Relaxed structures: InAs0.75Sb0.25/GaP0.0625Sb0.9375 on InAs0.875Sb0.125(001)

Each layer is strained to the substrate's lattice, and an alloy is one quasirandom cell.

Bulk InAs0.75Sb0.25, strained in its (001) plane (12 As, 16 In and 4 Sb atoms), relaxed in r2SCAN+rVV10:
32
Lattice="8.6847 0 0 0 8.6847 0 0 0 12.5109" pbc="T T T"
In 0.099 4.331 0.703
In 4.239 4.344 0.725
In 0.018 0.013 0.787
In 4.327 0 0.809
As 2.158 0.018 2.318
As 6.529 0.024 2.32
As 2.155 4.321 2.319
Sb 6.525 4.328 2.32
In 2.097 6.514 3.776
In 2.166 2.166 3.86
In 6.614 6.608 3.907
In 6.516 2.088 3.985
As 0.048 2.157 5.444
As 4.292 2.153 5.442
As 0.064 6.527 5.445
Sb 4.305 6.525 5.451
In 0.105 0.002 6.976
In 4.247 4.246 7.043
In 0.088 4.339 6.959
In 4.235 0.09 7.066
As 2.146 0.014 8.63
Sb 6.533 0.015 8.625
As 2.146 4.327 8.627
Sb 6.53 4.327 8.626
In 2.169 6.525 10.139
In 2.156 2.158 10.16
In 6.509 6.514 10.332
In 6.523 2.171 10.357
As 0.055 2.151 11.757
As 4.285 2.152 11.758
As 0.052 6.533 11.753
As 4.284 6.534 11.756

Bulk GaP0.0625Sb0.9375, strained in its (001) plane (GaP0.0625Sb0.9375), relaxed in r2SCAN+rVV10:
{"group": "Pmm2", "cell": {"a": 8.685, "b": 8.685, "c": 11.999}, "sites": [["Ga", "2e", 0.2325, 0, 0.0725], ["Ga", "2e", 0.2501, 0, 0.5623], ["Ga", "2f", 0.2474, 0.5, 0.5592], ["Ga", "2f", 0.2492, 0.5, 0.0625], ["Ga", "2g", 0, 0.2328, 0.3027], ["Ga", "2g", 0, 0.2501, 0.8126], ["Ga", "2h", 0.5, 0.2472, 0.8159], ["Ga", "2h", 0.5, 0.249, 0.3123], ["P", "1a", 0, 0, 0.1877], ["Sb", "1a", 0, 0, 0.6874], ["Sb", "1b", 0, 0.5, 0.188], ["Sb", "1b", 0, 0.5, 0.6872], ["Sb", "1c", 0.5, 0, 0.1868], ["Sb", "1c", 0.5, 0, 0.6877], ["Sb", "1d", 0.5, 0.5, 0.1875], ["Sb", "1d", 0.5, 0.5, 0.6877], ["Sb", "4i", 0.2468, 0.2471, 0.9409], ["Sb", "4i", 0.2472, 0.2469, 0.4341]]}

A superlattice of the two layers (18 As, 24 Ga, 24 In, 2 P and 28 Sb atoms), relaxed in r2SCAN:
96
Lattice="8.6847 0 0 0 8.6847 0 0 0 36.7676" pbc="T T T"
In 0.131 4.315 0.646
In 4.209 4.343 0.691
In 8.669 0.033 0.824
In 4.36 0.002 0.866
As 2.153 0.025 2.327
As 2.148 4.316 2.316
Sb 6.533 4.323 2.262
As 6.535 0.03 2.387
In 2.095 6.513 3.782
In 2.165 2.168 3.878
In 6.623 6.574 3.914
In 6.517 2.124 4.003
As 0.048 2.166 5.466
As 4.293 2.163 5.46
As 0.067 6.519 5.461
Sb 4.308 6.515 5.455
In 0.1 0.001 6.994
In 0.091 4.341 6.988
In 4.238 0.086 7.075
In 4.246 4.25 7.069
Sb 6.53 0.013 8.649
As 2.148 0.014 8.651
As 2.149 4.329 8.653
Sb 6.53 4.329 8.652
In 2.158 2.163 10.188
In 2.169 6.523 10.17
In 6.522 2.171 10.384
In 6.508 6.513 10.362
As 0.055 2.161 11.786
As 4.286 2.16 11.791
As 0.051 6.526 11.788
As 4.284 6.525 11.79
In 0.029 0.016 13.318
In 0.084 4.331 13.269
In 4.248 4.344 13.291
In 4.313 8.684 13.341
As 6.529 0.028 14.824
As 2.157 0.017 14.867
As 2.152 4.319 14.876
Sb 6.523 4.33 14.921
In 2.089 6.514 16.333
In 2.161 2.162 16.418
In 6.518 2.039 16.537
In 6.622 6.659 16.458
As 0.044 2.124 18.016
As 4.293 2.11 18.012
As 0.06 6.561 18.022
Sb 4.307 6.552 18.009
Ga 4.334 4.23 19.32
Ga 0.015 4.337 19.256
Ga 0.161 0.009 19.407
Ga 4.168 0.087 19.477
P 2.151 0.026 20.833
Sb 6.522 0.02 20.791
Sb 2.158 4.324 20.804
Sb 6.531 4.319 20.788
Ga 2.143 2.03 22.216
Ga 2.168 6.663 22.175
Ga 6.54 2.162 22.316
Ga 6.512 6.52 22.271
Sb 0.021 2.147 23.808
Sb 4.323 2.15 23.758
Sb 0.017 6.538 23.755
Sb 4.321 6.537 23.751
Ga 4.344 -0.001 25.298
Ga 4.323 4.345 25.265
Ga 0.02 4.354 25.28
Ga 8.683 8.672 25.32
Sb 2.175 4.346 26.807
Sb 6.511 4.347 26.814
Sb 2.176 8.68 26.816
Sb 6.509 8.68 26.821
Ga 2.173 2.175 28.318
Ga 2.175 6.508 28.323
Ga 6.513 2.152 28.355
Ga 6.512 6.533 28.36
Sb 0.025 2.155 29.861
Sb 4.319 2.155 29.861
Sb 0.025 6.529 29.862
Sb 4.32 6.53 29.86
Ga 0.01 4.343 31.347
Ga 4.334 4.345 31.339
Ga 0.144 -0.001 31.428
Ga 4.202 8.681 31.423
Sb 6.51 4.347 32.848
P 2.177 8.68 32.782
Sb 6.51 8.682 32.822
Sb 2.177 4.345 32.855
Ga 2.187 1.983 34.185
Ga 2.172 6.701 34.204
Ga 6.5 2.158 34.339
Ga 6.513 6.53 34.357
Sb 0.045 2.107 35.737
Sb 4.299 2.108 35.794
Sb 0.044 6.579 35.792
Sb 4.299 6.579 35.797
